Relaxed surfaces of Ga7Co8Ge5 (P3m1)

Miller indices refer to the conventional cell with roughly a = 4.0 Å, c = 19.1 Å. A slab's termination, or an adsorbate's site, needn't be the most stable one. Unless it was free, the lattice is the bulk crystal's, which may come from another functional.

A (0001) slab (16 Co, 14 Ga and 10 Ge atoms), relaxed in r2SCAN with the first 20 atoms held:
40
Lattice="4.0138 0 0 0 6.9521 0 0 0 31.7246" pbc="T T F"
Ge 0 2.31 5.751
Ge 2.007 5.786 5.751
Co 2.007 1.155 6.62
Co 0 4.631 6.62
Ga 2.007 3.471 7.345
Ga 0 6.947 7.345
Co 0 2.311 8.141
Co 2.007 5.787 8.141
Ge 2.007 1.15 9.093
Ge 0 4.626 9.093
Ga 0 2.317 10.519
Ga 2.007 5.793 10.519
Co 2.007 1.159 11.508
Co 0 4.635 11.508
Ga 0 0 12.212
Ga 2.007 3.476 12.212
Co 0 2.317 12.928
Co 2.007 5.793 12.928
Ga 2.007 1.159 13.914
Ga 0 4.635 13.914
Ge 0 2.331 15.304
Ge 2.007 5.807 15.304
Co 2.007 1.169 16.31
Co 0 4.645 16.31
Ga 0 0.008 17.081
Ga 2.007 3.484 17.081
Co 0 2.323 17.7
Co 2.007 5.799 17.7
Ga 2.007 1.167 18.713
Ga 0 4.643 18.713
Ge 0 2.337 20.137
Ge 2.007 5.813 20.137
Co 2.007 1.18 21.087
Co 0 4.656 21.087
Ga 0 0.02 21.887
Ga 2.007 3.496 21.887
Co 0 2.338 22.613
Co 2.007 5.814 22.613
Ge 2.007 1.181 23.479
Ge 0 4.657 23.479

A (0001) slab with C added as an adsorbate (1 C, 32 Co, 28 Ga and 20 Ge atoms, net moment 1.7 μB), relaxed in r2SCAN with the first 40 atoms held:
81
Lattice="4.0138 6.9521 0 -4.0138 6.9521 0 0 0 31.7246" pbc="T T F"
Ge 0 4.644 5.748
Ge -2.007 8.12 5.748
Ge 2.007 8.12 5.748
Ge 0 11.596 5.748
Co 0 2.324 6.614
Co -2.007 5.8 6.614
Co 2.007 5.8 6.614
Co 0 9.276 6.614
Ga 0 0.007 7.344
Ga -2.007 3.483 7.344
Ga 2.007 3.483 7.344
Ga 0 6.959 7.344
Co 0 4.643 8.139
Co -2.007 8.119 8.139
Co 2.007 8.119 8.139
Co 0 11.595 8.139
Ge 0 2.325 9.089
Ge -2.007 5.801 9.089
Ge 2.007 5.801 9.089
Ge 0 9.277 9.089
Ga 0 4.635 10.515
Ga -2.007 8.111 10.515
Ga 2.007 8.111 10.515
Ga 0 11.587 10.515
Co 0 2.317 11.517
Co -2.007 5.793 11.517
Co 2.007 5.793 11.517
Co 0 9.27 11.517
Ga 0 0 12.144
Ga -2.007 3.476 12.144
Ga 2.007 3.476 12.144
Ga 0 6.952 12.144
Co 0 4.635 12.925
Co -2.007 8.111 12.925
Co 2.007 8.111 12.925
Co 0 11.587 12.925
Ge 0 2.317 13.912
Ge -2.007 5.793 13.912
Ge 2.007 5.793 13.912
Ge 0 9.27 13.912
Ga 0.004 4.629 15.313
Ga -2.01 8.108 15.314
Ga 2.012 8.106 15.305
Ga -0.003 11.583 15.308
Co 0.003 2.313 16.309
Co -2.002 5.793 16.294
Co 2.003 5.792 16.287
Co 0 9.26 16.288
Ga -0.001 6.948 17.012
Ga -2.002 10.426 17.012
Ga 2.007 10.427 17.001
Ga 0.002 13.898 17.002
Co -0.001 4.612 17.725
Co -2.028 8.116 17.736
Co 2.024 8.116 17.706
Co 0.008 11.589 17.714
Ga -1.998 5.792 18.694
Ga 2.014 5.788 18.671
Ga 0.002 9.272 18.672
Ga -0.008 2.31 18.765
Ge -0.014 4.658 20.106
Ge -1.982 8.072 20.121
Ge 1.966 8.089 20.101
Ge 0.048 11.596 20.095
Co 1.983 5.815 21.036
Co 0.006 9.228 21.046
Co -1.986 5.775 21.111
Co -0.069 2.306 21.274
Ga -1.886 10.483 21.661
Ga -0.014 13.863 21.791
Ga -0.074 6.937 21.929
Ga 1.979 10.398 21.896
Co 1.916 8.027 22.546
Co 0.072 4.565 22.554
Co -2.104 8.218 22.562
Co 0.039 11.582 22.582
C 0.699 2.837 22.953
Ge 2.05 5.717 23.429
Ge -2.06 5.847 23.524
Ge -0.014 9.262 23.452
Ge -0.254 1.555 24.022

A (0001) slab with C added as an adsorbate (1 C, 32 Co, 28 Ga and 20 Ge atoms, net moment 0.8 μB), relaxed in r2SCAN with the first 40 atoms held:
81
Lattice="4.0138 6.9521 0 -4.0138 6.9521 0 0 0 31.7246" pbc="T T F"
Ge 0 4.644 5.748
Ge -2.007 8.12 5.748
Ge 2.007 8.12 5.748
Ge 0 11.596 5.748
Co 0 2.324 6.614
Co -2.007 5.8 6.614
Co 2.007 5.8 6.614
Co 0 9.276 6.614
Ga 0 0.007 7.344
Ga -2.007 3.483 7.344
Ga 2.007 3.483 7.344
Ga 0 6.959 7.344
Co 0 4.643 8.139
Co -2.007 8.119 8.139
Co 2.007 8.119 8.139
Co 0 11.595 8.139
Ge 0 2.325 9.089
Ge -2.007 5.801 9.089
Ge 2.007 5.801 9.089
Ge 0 9.277 9.089
Ga 0 4.635 10.515
Ga -2.007 8.111 10.515
Ga 2.007 8.111 10.515
Ga 0 11.587 10.515
Co 0 2.317 11.517
Co -2.007 5.793 11.517
Co 2.007 5.793 11.517
Co 0 9.27 11.517
Ga 0 0 12.144
Ga -2.007 3.476 12.144
Ga 2.007 3.476 12.144
Ga 0 6.952 12.144
Co 0 4.635 12.925
Co -2.007 8.111 12.925
Co 2.007 8.111 12.925
Co 0 11.587 12.925
Ge 0 2.317 13.912
Ge -2.007 5.793 13.912
Ge 2.007 5.793 13.912
Ge 0 9.27 13.912
Ga -0.001 4.626 15.309
Ga -2.004 8.102 15.304
Ga 2.006 8.104 15.313
Ga 0.001 11.577 15.316
Co -0.006 2.31 16.29
Co -2.007 5.777 16.288
Co 2.007 5.788 16.31
Co 0.008 9.265 16.292
Ga -0.004 6.948 17.003
Ga -2.006 10.418 17.002
Ga 2.008 10.421 17.022
Ga 0.003 13.896 17.008
Co 0.022 4.641 17.717
Co -2.007 8.107 17.701
Co 2.007 8.082 17.732
Co -0.02 11.589 17.736
Ga 0.007 2.302 18.677
Ga -2.01 5.798 18.674
Ga -0.003 9.259 18.684
Ga 2.003 5.783 18.771
Ge -0.03 4.609 20.078
Ge -1.996 8.108 20.103
Ge 2.006 8.109 20.132
Ge 0.007 11.569 20.129
Co 0.012 2.311 21.047
Co -1.998 5.787 21.039
Co -0.007 9.25 21.067
Co 2.008 5.794 21.315
Ga -3.965 6.969 21.758
Ga 1.98 10.398 21.808
Ga -0.011 6.974 21.889
Ga -1.98 10.4 21.904
Co -0.043 4.601 22.469
Co -1.983 8.117 22.605
Co 2.052 8.142 22.594
Co 0.065 11.591 22.569
C 1.402 5.432 23.074
Ge 0.037 2.316 23.438
Ge -1.981 5.815 23.428
Ge 0.046 9.286 23.479
Ge 2.818 6.223 24.065

A (0001) slab (32 Co, 28 Ga and 20 Ge atoms), relaxed in r2SCAN with the first 40 atoms held:
80
Lattice="4.0138 6.9521 0 -4.0138 6.9521 0 0 0 31.7246" pbc="T T F"
Ge 0 4.644 5.748
Ge -2.007 8.12 5.748
Ge 2.007 8.12 5.748
Ge 0 11.596 5.748
Co 0 2.324 6.614
Co -2.007 5.8 6.614
Co 2.007 5.8 6.614
Co 0 9.276 6.614
Ga 0 0.007 7.344
Ga -2.007 3.483 7.344
Ga 2.007 3.483 7.344
Ga 0 6.959 7.344
Co 0 4.643 8.139
Co -2.007 8.119 8.139
Co 2.007 8.119 8.139
Co 0 11.595 8.139
Ge 0 2.325 9.089
Ge -2.007 5.801 9.089
Ge 2.007 5.801 9.089
Ge 0 9.277 9.089
Ga 0 4.635 10.515
Ga -2.007 8.111 10.515
Ga 2.007 8.111 10.515
Ga 0 11.587 10.515
Co 0 2.317 11.517
Co -2.007 5.793 11.517
Co 2.007 5.793 11.517
Co 0 9.27 11.517
Ga 0 0 12.144
Ga -2.007 3.476 12.144
Ga 2.007 3.476 12.144
Ga 0 6.952 12.144
Co 0 4.635 12.925
Co -2.007 8.111 12.925
Co 2.007 8.111 12.925
Co 0 11.587 12.925
Ge 0 2.317 13.912
Ge -2.007 5.793 13.912
Ge 2.007 5.793 13.912
Ge 0 9.27 13.912
Ga 0.001 4.626 15.308
Ga -2.006 8.102 15.308
Ga 2.009 8.102 15.308
Ga 0.001 11.578 15.309
Co 0.002 2.307 16.298
Co -2.005 5.783 16.297
Co 2.009 5.783 16.297
Co 0.002 9.259 16.298
Ga 0.002 6.944 17.007
Ga -2.004 10.42 17.008
Ga 2.009 10.42 17.008
Ga 0.002 13.896 17.008
Co 0.003 4.629 17.716
Co -2.004 8.105 17.717
Co 2.008 8.105 17.718
Co 0.002 11.581 17.719
Ga 0.003 2.311 18.699
Ga -2.004 5.788 18.699
Ga 2.009 5.788 18.699
Ga 0.003 9.265 18.7
Ge 0.003 4.616 20.129
Ge -2.004 8.092 20.129
Ge 2.01 8.092 20.129
Ge 0.003 11.568 20.129
Co 0.004 2.301 21.081
Co -2.001 5.776 21.083
Co 2.009 5.776 21.082
Co 0.004 9.251 21.083
Ga 0.003 6.934 21.874
Ga -2.003 10.412 21.875
Ga 2.01 10.411 21.875
Ga 0.003 13.888 21.873
Co 0.003 4.614 22.606
Co -2.003 8.094 22.602
Co 2.009 8.093 22.602
Co 0.003 11.571 22.598
Ge 0.001 2.292 23.473
Ge -2.005 5.772 23.471
Ge 2.012 5.772 23.471
Ge 0.004 9.25 23.47

A (0001) slab with CH3 added as an adsorbate (1 C, 32 Co, 28 Ga, 20 Ge and 3 H atoms, net moment 0.1 μB), relaxed in r2SCAN with the first 40 atoms held:
84
Lattice="4.0138 6.9521 0 -4.0138 6.9521 0 0 0 31.7246" pbc="T T F"
Ge 0 4.644 5.748
Ge -2.007 8.12 5.748
Ge 2.007 8.12 5.748
Ge 0 11.596 5.748
Co 0 2.324 6.614
Co -2.007 5.8 6.614
Co 2.007 5.8 6.614
Co 0 9.276 6.614
Ga 0 0.007 7.344
Ga -2.007 3.483 7.344
Ga 2.007 3.483 7.344
Ga 0 6.959 7.344
Co 0 4.643 8.139
Co -2.007 8.119 8.139
Co 2.007 8.119 8.139
Co 0 11.595 8.139
Ge 0 2.325 9.089
Ge -2.007 5.801 9.089
Ge 2.007 5.801 9.089
Ge 0 9.277 9.089
Ga 0 4.635 10.515
Ga -2.007 8.111 10.515
Ga 2.007 8.111 10.515
Ga 0 11.587 10.515
Co 0 2.317 11.517
Co -2.007 5.793 11.517
Co 2.007 5.793 11.517
Co 0 9.27 11.517
Ga 0 0 12.144
Ga -2.007 3.476 12.144
Ga 2.007 3.476 12.144
Ga 0 6.952 12.144
Co 0 4.635 12.925
Co -2.007 8.111 12.925
Co 2.007 8.111 12.925
Co 0 11.587 12.925
Ge 0 2.317 13.912
Ge -2.007 5.793 13.912
Ge 2.007 5.793 13.912
Ge 0 9.27 13.912
Ga -0.001 4.624 15.313
Ga -2.007 8.101 15.304
Ga 2.007 8.103 15.312
Ga 0.001 11.576 15.313
Co -0.004 2.307 16.294
Co -2.007 5.778 16.294
Co 2.007 5.785 16.302
Co 0.004 9.259 16.294
Ga -0.002 6.942 17.004
Ga -2.007 10.419 17.001
Ga 2.007 10.418 17.015
Ga 0.002 13.895 17.004
Co 0.01 4.633 17.73
Co -2.007 8.104 17.703
Co 2.007 8.091 17.729
Co -0.01 11.585 17.73
Ga 0.007 2.307 18.692
Ga -2.007 5.793 18.693
Ga 2.007 5.785 18.733
Ga -0.007 9.259 18.692
Ge -0.008 4.612 20.126
Ge -2.007 8.088 20.12
Ge 2.007 8.094 20.126
Ge 0.008 11.564 20.126
Co 0.013 2.29 21.065
Co -2.007 5.792 21.066
Co -0.013 9.243 21.065
Co 2.007 5.77 21.16
Ga 2.007 10.411 21.842
Ga -4.004 6.938 21.927
Ga -0.009 6.938 21.927
Ga -2.007 10.399 21.931
Co -0.015 4.606 22.541
Co 2.007 8.109 22.533
Co 0.015 11.558 22.541
Co -2.007 8.093 22.588
Ge -0.02 2.298 23.466
Ge -2.007 5.75 23.47
Ge 2.007 5.783 23.54
Ge 0.02 9.25 23.466
C 2.007 5.777 25.502
H 2.007 4.743 25.84
H 1.113 6.292 25.85
H 2.901 6.292 25.85

A (0001) slab with CH3 added as an adsorbate (1 C, 32 Co, 28 Ga, 20 Ge and 3 H atoms), relaxed in r2SCAN with the first 40 atoms held:
84
Lattice="4.0138 6.9521 0 -4.0138 6.9521 0 0 0 31.7246" pbc="T T F"
Ge 0 2.31 5.751
Ge -2.007 5.786 5.751
Ge 2.007 5.786 5.751
Ge 0 9.262 5.751
Co 0 4.631 6.62
Co -2.007 8.107 6.62
Co 2.007 8.107 6.62
Co 0 11.583 6.62
Ga 0 6.947 7.345
Ga -2.007 10.423 7.345
Ga 2.007 10.423 7.345
Ga 0 13.899 7.345
Co 0 2.311 8.141
Co -2.007 5.787 8.141
Co 2.007 5.787 8.141
Co 0 9.263 8.141
Ge 0 4.626 9.093
Ge -2.007 8.102 9.093
Ge 2.007 8.102 9.093
Ge 0 11.578 9.093
Ga 0 2.317 10.519
Ga -2.007 5.793 10.519
Ga 2.007 5.793 10.519
Ga 0 9.27 10.519
Co 0 4.635 11.508
Co -2.007 8.111 11.508
Co 2.007 8.111 11.508
Co 0 11.587 11.508
Ga 0 0 12.212
Ga -2.007 3.476 12.212
Ga 2.007 3.476 12.212
Ga 0 6.952 12.212
Co 0 2.317 12.928
Co -2.007 5.793 12.928
Co 2.007 5.793 12.928
Co 0 9.27 12.928
Ga 0 4.635 13.914
Ga -2.007 8.111 13.914
Ga 2.007 8.111 13.914
Ga 0 11.587 13.914
Ge 0 2.331 15.307
Ge -2.005 5.803 15.307
Ge 2.009 5.806 15.297
Ge 0.004 9.283 15.307
Co -0.003 4.644 16.307
Co -2.004 8.122 16.313
Co 2.01 8.13 16.307
Co 0.009 11.596 16.307
Ga 0.004 0.011 17.075
Ga -2.003 3.486 17.091
Ga 2.01 3.486 17.073
Ga 0.003 6.963 17.075
Co 0.012 2.32 17.713
Co -2.003 5.81 17.713
Co 2.01 5.8 17.678
Co -0.005 9.272 17.713
Ga 0.013 4.65 18.705
Ga -2.003 8.121 18.741
Ga 2.011 8.111 18.704
Ga -0.005 11.602 18.705
Ge -0.002 2.35 20.133
Ge -2.001 5.82 20.133
Ge 2.013 5.823 20.127
Ge 0.014 9.302 20.132
Co 0.019 4.675 21.071
Co 2.014 8.125 21.07
Co -0.006 11.627 21.07
Co -2 8.15 21.161
Ga -2 3.506 21.84
Ga -0.002 0.027 21.933
Ga 2.014 3.516 21.943
Ga 0.015 6.979 21.933
Co -0.01 2.358 22.55
Co -2 5.808 22.545
Co 0.024 9.311 22.548
Co 2.013 5.823 22.594
Ge -0.015 4.665 23.473
Ge -2.001 8.13 23.541
Ge 2.014 8.167 23.475
Ge 0.028 11.617 23.473
C -1.985 8.171 25.503
H -1.089 7.659 25.849
H -1.981 9.209 25.829
H -2.877 7.662 25.862
